Relaxed point defects in Li2Mg3Ge2Se8 (P21)

Each is one defect in a periodic cell, named by the atoms that it adds and removes. Nearby atoms may have rearranged, and its site needn't be the most stable one. Unless it was free, the lattice is the bulk crystal's, which may come from another functional.

One Se vacancy (Ge8Li8Mg12Se31, charge +2), loosely relaxed in r2SCAN:
59
Lattice="8.0132 -6.6254 0.1839 8.0132 6.6254 0.1839 0.2768 0 14.4823" pbc="T T T"
Li 2.023 -0.065 1.192
Li 5.939 -0.077 1.342
Li 13.965 0.151 1.329
Se 5.916 -3.968 1.395
Li 10.116 -0.109 1.368
Se 5.883 2.471 1.392
Se 10.144 2.456 1.549
Se 10.033 -4.134 1.555
Se 12.12 -1.022 2.547
Se 3.925 -0.909 2.57
Ge 11.967 -3.371 2.699
Ge 11.984 3.364 2.733
Se 7.852 5.73 2.704
Mg 7.944 -3.23 2.779
Mg 7.971 3.076 2.787
Se 8.014 -0.67 2.861
Ge 0.638 0.154 4.355
Mg 11.193 0.215 4.46
Se 4.078 2.62 4.806
Mg 4.105 0.025 4.936
Se 12.125 2.521 4.965
Se 7.841 -4.393 5.103
Ge 7.899 0.02 5.127
Se 7.794 2.382 5.214
Se 1.824 -0.744 6.1
Mg 9.942 -3.324 6.289
Se 6.074 -0.96 6.25
Se 9.807 -0.718 6.325
Mg 9.972 3.228 6.255
Se 6.428 -4.039 8.547
Se 6.426 2.617 8.563
Se 10.186 -4.225 8.695
Mg 6.365 0.016 8.697
Se 10.196 2.427 8.7
Mg 14.388 0.185 9.542
Se 8.589 5.675 9.635
Se 8.523 -0.937 9.675
Mg 4.254 -3.305 9.832
Ge 8.314 -3.28 9.829
Ge 8.298 3.319 9.839
Se 4.226 -0.72 9.927
Mg 4.266 3.244 9.852
Se 12.145 -0.768 10.104
Mg 0.498 -0.075 11.867
Se 8.3 -4.121 12.034
Mg 8.378 -0.008 12.043
Se 8.325 2.566 12.072
Ge 4.397 0.001 12.179
Se 4.303 2.347 12.222
Ge 12.328 -0.026 12.355
Se 12.33 2.324 12.359
Se 2.473 -0.852 13.29
Li 6.257 -3.317 13.351
Se 6.291 -0.784 13.353
Li 6.257 3.293 13.396
Li 10.297 -3.391 13.51
Se 10.393 -0.832 13.451
Se 14.295 -0.793 13.452
Li 10.35 3.23 13.507

One Se vacancy (Ge8Li8Mg12Se31, charge -2), relaxed in r2SCAN:
59
Lattice="8.0132 -6.6254 0.1839 8.0132 6.6254 0.1839 0.2768 0 14.4823" pbc="T T T"
Se 8.515 1.894 0.638
Li 10.132 0.162 1.12
Li 6.232 0.455 1.185
Se 5.599 -4.296 1.331
Li 2.387 0.109 1.401
Se 9.86 -3.958 1.501
Se 5.556 2.882 1.548
Li 13.713 -0.235 1.574
Se 4.435 -0.83 2.509
Mg 7.678 -4.462 2.68
Mg 7.885 3.28 2.664
Ge 11.651 3.398 2.727
Se 8.04 6 2.775
Ge 11.637 -3.131 2.868
Se 11.612 -0.766 2.859
Ge 8.02 -0.111 4.689
Mg 4.134 0.05 4.834
Se 3.914 2.667 4.876
Se 7.922 2.4 5.005
Se 12.229 2.671 5.064
Se 7.815 -4.255 5.189
Mg 11.941 0.144 5.238
Ge 16.061 0.013 5.3
Se 1.942 -0.745 6.053
Mg 10.006 3.25 6.119
Se 6.102 -0.782 6.223
Mg 9.868 -3.154 6.346
Se 14.136 -0.891 6.357
Se 9.796 -0.622 6.418
Se 6.485 2.585 8.467
Se 6.513 -4.001 8.646
Mg 6.491 -0.027 8.588
Se 10.27 2.461 8.61
Se 10.219 -4.164 8.758
Mg 14.474 0.021 8.771
Ge 8.362 3.349 9.703
Se 8.576 5.724 9.656
Mg 4.286 -3.334 9.813
Mg 4.374 3.241 9.824
Se 8.517 -0.914 9.907
Se 4.313 -0.741 9.926
Ge 8.363 -3.268 9.957
Se 12.358 -0.772 10.028
Mg 0.455 -0.119 11.893
Se 8.409 2.648 11.933
Se 8.381 -4.15 12.155
Ge 4.452 -0.049 12.18
Se 4.494 2.313 12.209
Ge 12.482 -0.05 12.278
Mg 8.449 0.105 12.293
Se 12.34 2.31 12.361
Se 10.589 -0.96 13.347
Se 2.508 -0.807 13.354
Se 6.305 -0.839 13.411
Li 10.454 -3.486 13.487
Li 6.284 -3.418 13.476
Se 14.341 -0.846 13.519
Li 6.499 3.165 13.56
Li 10.289 3.198 13.571

One Se vacancy (Ge8Li8Mg12Se31, charge +1, atomic moments summing to 0.6 μB), loosely relaxed in r2SCAN:
59
Lattice="8.0132 -6.6254 0.1839 8.0132 6.6254 0.1839 0.2768 0 14.4823" pbc="T T T"
Li 1.957 -0.107 1.226
Se 5.931 -3.988 1.392
Li 5.95 -0.093 1.371
Li 10.094 -0.139 1.355
Li 14.037 0.111 1.415
Se 5.871 2.444 1.413
Se 10.004 -4.139 1.557
Se 10.132 2.418 1.576
Se 12.098 -1.044 2.521
Se 3.929 -0.939 2.565
Ge 11.947 -3.392 2.712
Ge 11.997 3.341 2.728
Se 7.846 5.757 2.695
Mg 7.959 3.209 2.779
Mg 7.919 -3.266 2.878
Se 8.02 -0.697 2.864
Ge 1.087 0.352 4.111
Mg 11.131 0.233 4.39
Se 4.067 2.599 4.818
Mg 4.038 -0.027 4.977
Se 12.13 2.49 4.954
Se 7.806 -4.426 5.14
Ge 7.91 0.041 5.119
Se 7.822 2.396 5.193
Se 1.836 -0.756 6.12
Mg 9.865 -3.336 6.227
Se 6.084 -0.94 6.239
Mg 9.993 3.307 6.237
Se 9.822 -0.719 6.302
Se 6.419 -4.035 8.566
Se 6.424 2.627 8.57
Se 10.172 -4.202 8.681
Mg 6.365 0.022 8.665
Se 10.182 2.418 8.699
Mg 14.405 0.157 9.449
Se 8.51 -0.929 9.682
Se 8.595 5.68 9.672
Mg 4.235 -3.311 9.829
Ge 8.312 -3.278 9.836
Mg 4.249 3.245 9.841
Ge 8.302 3.322 9.847
Se 4.234 -0.72 9.921
Se 12.168 -0.763 10.099
Mg 0.456 -0.07 11.898
Se 8.303 -4.111 12.049
Mg 8.358 -0.006 12.046
Se 8.317 2.568 12.086
Ge 4.382 -0.003 12.176
Se 4.305 2.348 12.212
Ge 12.332 -0.019 12.355
Se 12.318 2.333 12.363
Se 2.462 -0.848 13.291
Li 6.253 -3.327 13.372
Se 6.276 -0.789 13.355
Se 10.386 -0.839 13.425
Li 6.244 3.287 13.437
Li 10.305 -3.4 13.532
Se 14.271 -0.787 13.483
Li 10.344 3.225 13.555

One Se vacancy (Ge8Li8Mg12Se31, charge -1, atomic moments summing to 0.6 μB), relaxed in r2SCAN:
59
Lattice="8.0132 -6.6254 0.1839 8.0132 6.6254 0.1839 0.2768 0 14.4823" pbc="T T T"
Se 8.738 2.083 0.884
Li 10.302 0.288 1.057
Li 6.47 0.463 1.224
Se 5.613 -4.303 1.304
Li 2.371 0.078 1.338
Se 9.849 -3.991 1.459
Se 5.555 2.829 1.519
Li 13.723 -0.305 1.565
Se 4.451 -0.815 2.518
Ge 3.908 -3.173 2.609
Mg 7.715 -4.496 2.684
Ge 11.622 -3.169 2.82
Se 11.606 -0.805 2.821
Mg 7.739 3.34 2.789
Se 8.006 6.015 2.791
Ge 7.915 -0.065 4.692
Se 3.855 2.671 4.844
Mg 4.069 0.066 4.89
Se 12.116 2.638 5.046
Se 7.79 2.417 5.103
Se 7.733 -4.233 5.18
Mg 11.881 0.052 5.207
Ge 15.979 0.032 5.312
Se 1.873 -0.733 6.047
Se 6.036 -0.808 6.229
Mg 9.882 3.274 6.17
Mg 9.806 -3.159 6.339
Se 14.072 -0.894 6.359
Se 9.721 -0.623 6.361
Se 6.486 2.576 8.493
Se 6.503 -4.048 8.628
Mg 6.455 -0.032 8.6
Se 10.271 2.443 8.612
Se 10.224 -4.199 8.72
Mg 14.469 -0.023 8.796
Ge 8.366 3.316 9.738
Se 8.581 5.685 9.672
Mg 4.3 -3.344 9.817
Se 8.543 -0.953 9.791
Mg 4.356 3.229 9.825
Ge 8.364 -3.304 9.911
Se 4.321 -0.751 9.961
Se 12.344 -0.781 10.035
Mg 0.504 -0.102 11.893
Se 8.429 2.584 11.965
Se 8.41 -4.139 12.129
Ge 4.486 -0.036 12.205
Mg 8.486 0.023 12.151
Se 4.492 2.323 12.214
Ge 12.502 -0.043 12.273
Se 12.369 2.316 12.367
Li 6.318 -3.366 13.428
Se 10.595 -0.92 13.358
Se 2.546 -0.823 13.363
Se 6.376 -0.793 13.432
Li 10.458 -3.435 13.464
Se 14.377 -0.817 13.516
Li 6.505 3.211 13.527
Li 10.304 3.216 13.544

One Li vacancy (Ge8Li7Mg12Se32, charge -1), relaxed in r2SCAN:
59
Lattice="8.0132 -6.6254 0.1839 8.0132 6.6254 0.1839 0.2768 0 14.4823" pbc="T T T"
Li 1.961 -0.012 1.31
Se 5.813 -4.196 1.434
Li 5.962 -0.051 1.359
Se 5.871 2.474 1.409
Se 10.03 -4.085 1.502
Li 10.127 -0.019 1.494
Se 10.012 2.551 1.52
Se 12.171 -0.961 2.549
Se 3.946 -0.942 2.474
Ge 11.942 -3.27 2.681
Ge 11.947 3.32 2.689
Mg 7.869 -3.398 2.779
Se 7.999 -0.796 2.756
Mg 7.893 3.37 2.777
Se 7.879 5.934 2.792
Mg 4.027 -0.016 4.829
Se 4.051 2.579 4.759
Mg 12.09 -0.045 4.902
Se 12.059 2.564 4.949
Ge 8.017 0.015 4.975
Se 7.799 2.367 5.137
Se 7.815 -4.259 5.18
Ge 16.031 0.005 5.191
Se 6.129 -0.885 6.141
Se 1.881 -0.745 6.097
Mg 9.939 -3.326 6.219
Se 9.916 -0.72 6.201
Mg 9.931 3.277 6.218
Se 14.129 -0.886 6.351
Se 6.434 -4.048 8.595
Mg 6.378 -0.033 8.603
Se 6.436 2.573 8.596
Se 10.189 -4.195 8.693
Se 10.182 2.421 8.695
Mg 14.382 -0.035 8.789
Se 8.504 -0.941 9.695
Se 8.495 5.686 9.712
Mg 4.259 -3.341 9.828
Mg 4.262 3.291 9.83
Ge 8.305 -3.297 9.852
Se 4.238 -0.738 9.903
Ge 8.305 3.331 9.854
Se 12.244 -0.741 10.078
Mg 0.303 -0.039 11.907
Se 8.347 -4.068 12.083
Mg 8.371 -0.021 12.07
Se 8.329 2.565 12.091
Ge 4.356 0.005 12.162
Se 4.343 2.362 12.191
Ge 12.402 -0.005 12.344
Se 12.335 2.36 12.358
Se 2.407 -0.774 13.269
Se 6.248 -0.805 13.347
Se 10.427 -0.772 13.445
Li 6.253 -3.38 13.468
Li 10.36 -3.324 13.524
Li 10.359 3.29 13.529
Li 6.259 3.355 13.451
Se 14.239 -0.725 13.596

One Mg vacancy (Ge8Li8Mg11Se32, charge -2), relaxed in r2SCAN:
59
Lattice="8.0132 -6.6254 0.1839 8.0132 6.6254 0.1839 0.2768 0 14.4823" pbc="T T T"
Li 2.006 0.017 1.278
Se 5.904 2.525 1.325
Se 10.046 -4.066 1.427
Se 5.923 -4.049 1.428
Li 5.958 -0.012 1.383
Li 10.016 -0.041 1.483
Li 13.974 0.03 1.541
Se 10.074 2.527 1.503
Se 3.949 -0.948 2.495
Se 11.998 -0.97 2.607
Ge 11.961 -3.344 2.695
Ge 11.971 3.321 2.724
Se 7.946 5.873 2.727
Se 7.94 -0.772 2.769
Mg 7.917 3.31 2.753
Mg 8.01 -3.371 2.921
Se 3.908 2.639 4.705
Mg 3.947 0.097 4.849
Se 12.09 2.495 4.934
Mg 11.936 -0.144 5.015
Ge 8 0.037 5.019
Se 7.728 2.403 5.107
Se 8.012 -4.291 5.24
Ge 15.991 0.066 5.172
Se 1.825 -0.859 6.011
Se 6.041 -0.831 6.128
Mg 9.909 3.18 6.168
Se 14.096 -0.907 6.315
Se 9.788 -0.725 6.255
Se 6.441 -4.05 8.619
Mg 6.43 -0.05 8.562
Se 6.427 2.565 8.618
Mg 14.421 -0.018 8.724
Se 10.185 2.414 8.7
Se 10.167 -4.29 8.753
Se 8.526 -0.964 9.705
Se 8.527 5.692 9.686
Mg 4.272 -3.348 9.807
Ge 8.372 -3.342 9.848
Mg 4.186 3.232 9.807
Ge 8.307 3.337 9.841
Se 4.284 -0.747 9.903
Se 12.297 -0.767 10.076
Mg 0.377 0.038 11.857
Mg 8.375 -0.025 12.045
Se 8.294 -4.026 12.147
Ge 4.379 0.015 12.145
Se 8.355 2.562 12.09
Se 4.354 2.368 12.197
Ge 12.394 0.006 12.308
Se 12.336 2.364 12.362
Se 2.426 -0.778 13.248
Li 6.24 -3.319 13.449
Se 6.26 -0.77 13.363
Se 10.449 -0.77 13.434
Li 6.295 3.322 13.396
Li 10.349 -3.329 13.489
Se 14.288 -0.752 13.528
Li 10.356 3.292 13.528

One Mg vacancy (Ge8Li8Mg11Se32, charge -1, atomic moments summing to 0.6 μB), relaxed in r2SCAN:
59
Lattice="8.0132 -6.6254 0.1839 8.0132 6.6254 0.1839 0.2768 0 14.4823" pbc="T T T"
Li 2.014 0.026 1.229
Li 5.935 -0.043 1.35
Se 9.976 -4.043 1.366
Se 5.829 2.499 1.428
Se 5.896 -4.062 1.462
Li 10.015 -0.032 1.457
Li 13.955 0.014 1.523
Se 10.059 2.531 1.51
Se 3.932 -0.932 2.491
Se 11.977 -0.977 2.634
Ge 11.846 -3.336 2.651
Ge 11.939 3.339 2.73
Se 7.961 5.892 2.73
Se 7.929 -0.742 2.758
Mg 7.914 3.321 2.763
Mg 7.969 -3.314 2.87
Se 3.492 2.566 4.705
Mg 3.946 -0.016 4.877
Mg 11.929 -0.059 5.006
Ge 7.977 0.064 5.006
Se 12.113 2.546 4.951
Se 7.661 2.425 5.112
Se 8.483 -4.3 5.197
Ge 16.087 -0.009 5.179
Se 1.84 -0.955 6.049
Se 6.057 -0.834 6.138
Se 9.787 -0.651 6.248
Mg 9.879 3.056 6.22
Se 14.12 -0.763 6.304
Se 6.467 -4.04 8.562
Mg 6.434 -0.03 8.593
Se 6.44 2.584 8.62
Se 10.19 2.385 8.743
Se 10.195 -4.298 8.753
Mg 14.436 -0.003 8.789
Se 8.544 -0.964 9.685
Se 8.548 5.686 9.694
Mg 4.304 -3.351 9.797
Ge 8.387 -3.34 9.822
Mg 4.202 3.23 9.821
Se 4.291 -0.752 9.903
Ge 8.313 3.335 9.87
Se 12.304 -0.77 10.083
Mg 0.392 0.034 11.862
Mg 8.391 -0.028 12.03
Se 8.291 -4.031 12.118
Ge 4.389 0.009 12.144
Se 8.346 2.557 12.116
Se 4.363 2.361 12.21
Ge 12.406 0.01 12.312
Se 12.362 2.365 12.358
Se 2.438 -0.789 13.247
Li 10.339 -3.307 13.414
Se 6.276 -0.773 13.358
Se 10.458 -0.762 13.436
Li 6.284 3.309 13.436
Li 6.258 -3.318 13.451
Se 14.299 -0.761 13.534
Li 10.371 3.286 13.505

One Ge vacancy (Ge7Li8Mg12Se32, charge -4), relaxed in r2SCAN:
59
Lattice="8.0132 -6.6254 0.1839 8.0132 6.6254 0.1839 0.2768 0 14.4823" pbc="T T T"
Se 6.817 2.217 0.744
Se 9.394 -4.485 0.821
Li 2.014 -0.109 1.244
Li 6.048 0.005 1.354
Se 5.926 -3.974 1.513
Li 10.268 0.045 1.646
Li 13.819 0.065 1.71
Se 10.158 2.642 1.689
Mg 8.183 -3.429 2.643
Se 12.036 -1.224 2.64
Ge 4.029 -3.196 2.658
Se 4.018 -0.809 2.663
Mg 7.861 3.216 2.708
Se 8.08 -0.853 2.795
Se 7.947 5.784 2.838
Mg 12.085 -0.096 4.763
Ge 8.095 -0.092 5.008
Ge 8.059 6.585 5.035
Se 8.022 -4.294 5.064
Mg 4.09 0.063 5.096
Se 7.853 2.263 5.095
Se 12.175 2.565 5.068
Se 4.352 2.411 5.718
Se 1.859 -0.873 6.139
Mg 10.115 -3.353 6.217
Se 6.254 -1.067 6.174
Mg 9.958 3.183 6.165
Se 9.999 -0.725 6.27
Se 14.116 -0.8 6.354
Se 6.411 2.714 8.429
Mg 6.341 0.113 8.472
Se 6.306 -4.003 8.562
Se 9.999 -4.117 8.713
Se 10.148 2.475 8.675
Mg 14.356 0.026 8.783
Mg 4.186 3.257 9.657
Mg 4.18 -3.265 9.797
Se 8.349 -0.833 9.768
Se 4.202 -0.672 9.768
Ge 8.24 3.395 9.81
Se 8.425 5.782 9.773
Ge 8.153 -3.213 9.875
Se 12.21 -0.743 10.057
Se 4.272 2.348 12.043
Se 8.182 2.656 12.043
Se 8.26 -3.944 12.12
Ge 4.277 -0.02 12.065
Mg 8.339 -6.517 12.189
Mg 8.232 0.096 12.173
Ge 12.297 0.057 12.307
Se 12.211 2.416 12.35
Se 2.392 -0.952 13.133
Se 6.11 -0.878 13.271
Li 10.36 -3.212 13.431
Li 6.117 3.403 13.416
Li 6.192 -3.429 13.507
Se 10.367 -0.676 13.471
Se 14.17 -0.672 13.557
Li 10.112 3.079 13.68

One interstitial Se atom (Ge8Li8Mg12Se33, charge -2), relaxed in r2SCAN:
61
Lattice="8.0132 -6.6254 0.1839 8.0132 6.6254 0.1839 0.2768 0 14.4823" pbc="T T T"
Se 7.972 4.854 0.291
Li 1.857 -0.23 1.183
Li 5.93 -0.289 1.298
Se 5.973 -4.176 1.414
Li 10.144 -0.26 1.417
Se 10.053 -4.193 1.522
Li 14.166 -0.205 1.467
Se 5.795 2.233 1.49
Se 10.214 2.263 1.558
Se 3.9 -1.091 2.471
Mg 7.987 3.378 2.476
Ge 3.941 3.165 2.564
Se 12.11 -1.101 2.684
Se 8.021 -0.9 2.729
Ge 12.02 3.175 2.726
Mg 7.985 -3.497 2.896
Se 8.006 5.922 3.124
Mg 4.001 -0.106 4.83
Se 4.019 2.489 4.842
Ge 8.058 0.033 4.898
Se 7.89 2.387 4.93
Mg 12.156 -0.089 5.033
Se 12.169 2.513 5.003
Se 7.833 -4.208 5.34
Ge 16.072 0.036 5.497
Se 6.181 -0.872 6.069
Se 9.915 -0.68 6.223
Mg 9.953 3.275 6.158
Mg 9.959 -3.275 6.326
Se 1.977 -0.768 6.309
Se 14.123 -0.863 6.564
Mg 6.412 0.013 8.496
Se 6.412 2.62 8.475
Se 10.169 2.464 8.63
Se 10.17 -4.21 8.747
Se 6.373 -4.036 8.671
Mg 14.305 0.011 8.974
Se 8.465 -0.984 9.651
Se 4.271 -0.622 9.726
Mg 4.181 -3.202 9.813
Ge 8.268 3.345 9.774
Mg 4.271 3.371 9.793
Se 8.416 5.703 9.844
Ge 8.27 -3.337 9.91
Se 12.042 -0.671 9.932
Mg 8.309 0.004 11.978
Ge 4.49 0.121 11.998
Se 8.302 2.546 11.965
Se 8.311 -4.195 12.114
Se 4.5 2.488 12.143
Ge 12.102 0.102 12.202
Se 12.094 2.473 12.332
Mg 8.286 6.356 12.354
Se 2.637 -0.678 13.141
Se 6.295 -0.839 13.232
Li 6.173 -3.43 13.331
Li 10.39 -3.412 13.449
Se 10.242 -0.819 13.379
Se 13.908 -0.699 13.412
Li 6.391 3.42 13.598
Li 10.175 3.457 13.687

One interstitial Se atom (Ge8Li8Mg12Se33, charge -1, atomic moments summing to 0.7 μB), loosely relaxed in r2SCAN:
61
Lattice="8.0132 -6.6254 0.1839 8.0132 6.6254 0.1839 0.2768 0 14.4823" pbc="T T T"
Se 7.948 4.858 0.262
Li 1.908 -0.137 1.212
Li 5.936 -0.249 1.323
Se 5.95 -4.151 1.419
Li 10.122 -0.212 1.435
Se 10.043 -4.168 1.53
Li 14.123 -0.126 1.505
Se 5.794 2.282 1.452
Se 10.179 2.326 1.546
Se 3.903 -1.065 2.477
Mg 7.956 3.326 2.55
Ge 3.936 3.189 2.565
Se 12.09 -1.079 2.673
Se 8.013 -0.874 2.742
Ge 12.003 3.202 2.737
Mg 7.967 -3.462 2.894
Se 7.987 5.887 3.057
Mg 4.023 -0.104 4.842
Se 4.036 2.494 4.831
Ge 8.053 0.015 4.932
Mg 12.14 -0.092 5.03
Se 7.867 2.366 4.983
Se 12.155 2.511 5
Ge 8.095 -6.612 5.271
Se 7.824 -4.243 5.315
Se 6.178 -0.906 6.091
Se 9.917 -0.709 6.233
Mg 9.948 3.247 6.185
Mg 9.953 -3.306 6.306
Se 1.984 -0.789 6.288
Se 14.152 -0.898 6.493
Mg 6.406 -0.001 8.515
Se 6.411 2.605 8.495
Se 10.157 -4.226 8.736
Se 6.378 -4.04 8.658
Se 10.168 2.438 8.662
Mg 14.324 0 8.907
Se 8.482 -0.966 9.651
Mg 4.195 -3.232 9.818
Se 4.264 -0.642 9.79
Mg 4.257 3.333 9.781
Ge 8.267 3.332 9.786
Se 8.436 5.691 9.779
Ge 8.273 -3.314 9.884
Se 12.081 -0.697 9.96
Mg 8.327 -0.018 11.994
Ge 4.502 0.101 12.047
Se 8.289 2.534 11.988
Se 8.309 -4.131 12.106
Se 4.444 2.466 12.144
Ge 12.133 0.057 12.211
Mg 8.325 6.49 12.216
Se 12.132 2.421 12.345
Se 2.582 -0.689 13.137
Se 6.301 -0.84 13.272
Li 6.179 -3.423 13.359
Se 10.289 -0.83 13.399
Se 14.025 -0.647 13.428
Li 10.372 -3.41 13.484
Li 6.333 3.378 13.533
Li 10.173 3.398 13.632

One interstitial Li atom (Ge8Li9Mg12Se32, charge +1), relaxed in r2SCAN:
61
Lattice="8.0132 -6.6254 0.1839 8.0132 6.6254 0.1839 0.2768 0 14.4823" pbc="T T T"
Li 2.013 -0.016 1.244
Li 5.937 -0.033 1.325
Se 5.886 -4.09 1.381
Li 10.039 -0.039 1.439
Se 5.873 2.517 1.41
Se 10.06 -4.095 1.528
Li 13.955 -0.003 1.497
Se 10.082 2.507 1.454
Se 3.946 -0.957 2.457
Ge 11.955 -3.292 2.684
Se 11.99 -0.949 2.676
Mg 7.973 3.304 2.69
Ge 11.952 3.317 2.668
Mg 7.924 -3.347 2.793
Se 7.951 -0.766 2.767
Se 7.941 5.875 2.766
Mg 4 -0.094 4.823
Se 3.971 2.52 4.771
Se 12.118 2.594 4.928
Ge 7.997 -0.04 4.998
Mg 11.979 0.016 5.011
Se 7.981 2.349 5.051
Se 7.772 -4.271 5.161
Ge 16.02 0.015 5.174
Se 1.832 -0.733 6.097
Se 6.102 -0.853 6.163
Li 5.976 3.282 6.22
Mg 9.863 -3.352 6.294
Se 9.853 -0.749 6.276
Mg 10.023 3.302 6.26
Se 14.075 -0.795 6.372
Se 6.432 -4.018 8.588
Se 10.177 -4.24 8.716
Mg 6.374 -0.101 8.66
Se 10.177 2.395 8.688
Se 6.385 2.522 8.656
Mg 14.378 0.021 8.866
Se 8.538 -0.954 9.686
Se 8.517 5.688 9.661
Mg 4.253 -3.347 9.837
Ge 8.322 3.348 9.835
Ge 8.303 -3.299 9.866
Se 4.212 -0.75 9.909
Mg 4.203 3.292 9.879
Se 12.242 -0.742 10.09
Mg 0.371 -0.032 11.868
Mg 8.385 -0.025 12.049
Se 8.341 -4.078 12.091
Se 8.33 2.56 12.052
Ge 4.358 0.002 12.159
Se 4.321 2.353 12.218
Ge 12.373 0.006 12.344
Se 12.351 2.355 12.371
Se 2.414 -0.792 13.268
Se 6.263 -0.776 13.34
Li 6.272 -3.32 13.394
Li 6.27 3.3 13.399
Li 10.346 -3.333 13.524
Se 10.43 -0.788 13.452
Se 14.273 -0.787 13.524
Li 10.356 3.293 13.473

One interstitial Mg atom (Ge8Li8Mg13Se32, charge +2), relaxed in r2SCAN:
61
Lattice="8.0132 -6.6254 0.1839 8.0132 6.6254 0.1839 0.2768 0 14.4823" pbc="T T T"
Li 2.024 -0.053 1.222
Li 5.937 -0.087 1.304
Se 5.934 -4.105 1.365
Li 10.046 -0.101 1.428
Se 5.919 2.47 1.415
Li 13.959 -0.004 1.451
Se 10.132 2.449 1.455
Se 10.108 -4.135 1.575
Se 3.946 -0.996 2.444
Mg 8.034 3.296 2.632
Ge 12.016 -3.301 2.664
Se 12.017 -0.969 2.669
Ge 11.998 3.279 2.655
Mg 7.951 -3.386 2.806
Se 7.963 -0.798 2.781
Se 7.948 5.855 2.756
Mg 4.025 -0.16 4.805
Se 3.977 2.487 4.806
Se 12.171 2.567 4.928
Ge 8.016 -0.122 5.014
Mg 11.981 0 4.993
Se 8.102 2.313 5.009
Ge 8.084 6.597 4.972
Se 7.796 -4.331 5.172
Se 1.877 -0.75 6.124
Se 6.105 -0.858 6.184
Mg 6.057 3.222 6.198
Se 9.883 -0.771 6.295
Mg 10.12 3.296 6.292
Mg 9.845 -3.379 6.356
Se 14.101 -0.811 6.378
Se 6.385 -4.023 8.573
Se 10.137 -4.294 8.745
Mg 6.337 -0.165 8.7
Se 10.159 2.346 8.694
Se 6.306 2.491 8.678
Mg 14.339 0.028 8.924
Se 8.502 5.688 9.647
Se 8.521 -0.982 9.681
Ge 8.326 3.355 9.813
Ge 8.257 -3.324 9.87
Se 4.162 -0.766 9.908
Mg 12.238 3.26 10.044
Mg 12.121 -3.323 10.101
Se 12.192 -0.743 10.088
Mg 0.337 -0.045 11.868
Mg 8.358 -0.049 12.042
Se 8.281 2.543 12.01
Se 8.297 -4.094 12.092
Ge 4.314 -0.024 12.164
Se 4.29 2.327 12.227
Ge 12.332 -0.019 12.354
Se 12.313 2.327 12.384
Se 2.369 -0.823 13.264
Se 6.233 -0.793 13.321
Li 6.239 -3.329 13.382
Se 10.386 -0.823 13.449
Li 6.241 3.272 13.389
Li 10.309 -3.37 13.535
Se 14.242 -0.823 13.505
Li 10.313 3.264 13.465

One interstitial Mg atom (Ge8Li8Mg13Se32, charge +1, atomic moments summing to 0.6 μB), loosely relaxed in r2SCAN:
61
Lattice="8.0132 -6.6254 0.1839 8.0132 6.6254 0.1839 0.2768 0 14.4823" pbc="T T T"
Li 2.055 -0.054 1.218
Li 5.969 -0.086 1.322
Se 5.942 -4.113 1.365
Se 5.924 2.464 1.42
Se 10.113 -4.134 1.547
Li 10.069 -0.096 1.458
Li 14 -0.026 1.469
Se 10.14 2.44 1.452
Se 3.979 -0.998 2.44
Mg 8.041 3.356 2.617
Se 7.994 5.865 2.615
Ge 12.012 -3.31 2.66
Se 12.04 -0.976 2.679
Ge 12.005 3.277 2.653
Mg 7.966 -3.379 2.816
Se 7.986 -0.794 2.753
Mg 4.009 -0.185 4.82
Se 3.998 2.47 4.786
Se 12.174 2.549 4.912
Ge 8.032 -0.086 4.99
Mg 11.982 -0.019 5.019
Se 8.066 2.36 5.014
Se 7.81 -4.208 5.176
Ge 16.073 -0.007 5.158
Se 1.965 -0.759 6.189
Se 6.121 -0.829 6.158
Mg 6.029 3.242 6.197
Mg 9.864 -3.344 6.317
Se 9.879 -0.745 6.296
Mg 10.122 3.338 6.272
Se 13.943 -0.876 6.478
Se 6.378 -4.046 8.597
Se 10.132 -4.285 8.728
Mg 6.327 -0.175 8.663
Se 10.135 2.342 8.685
Se 6.324 2.481 8.663
Mg 14.294 -0.008 8.899
Se 8.494 -0.989 9.69
Se 8.459 5.672 9.659
Ge 8.318 3.338 9.832
Ge 8.256 -3.336 9.872
Se 4.159 -0.782 9.898
Mg 12.216 3.243 10.035
Mg 12.129 -3.332 10.072
Se 12.163 -0.753 10.111
Mg 0.319 -0.062 11.879
Se 8.293 2.534 12.039
Se 8.303 -4.107 12.1
Mg 8.347 -0.055 12.051
Ge 4.318 -0.027 12.145
Se 4.298 2.327 12.211
Ge 12.317 -0.025 12.363
Se 12.312 2.326 12.388
Se 2.379 -0.815 13.257
Se 6.223 -0.802 13.324
Li 6.24 -3.341 13.397
Li 6.241 3.259 13.412
Li 10.322 -3.37 13.538
Se 10.373 -0.818 13.474
Se 14.22 -0.832 13.515
Li 10.325 3.272 13.49
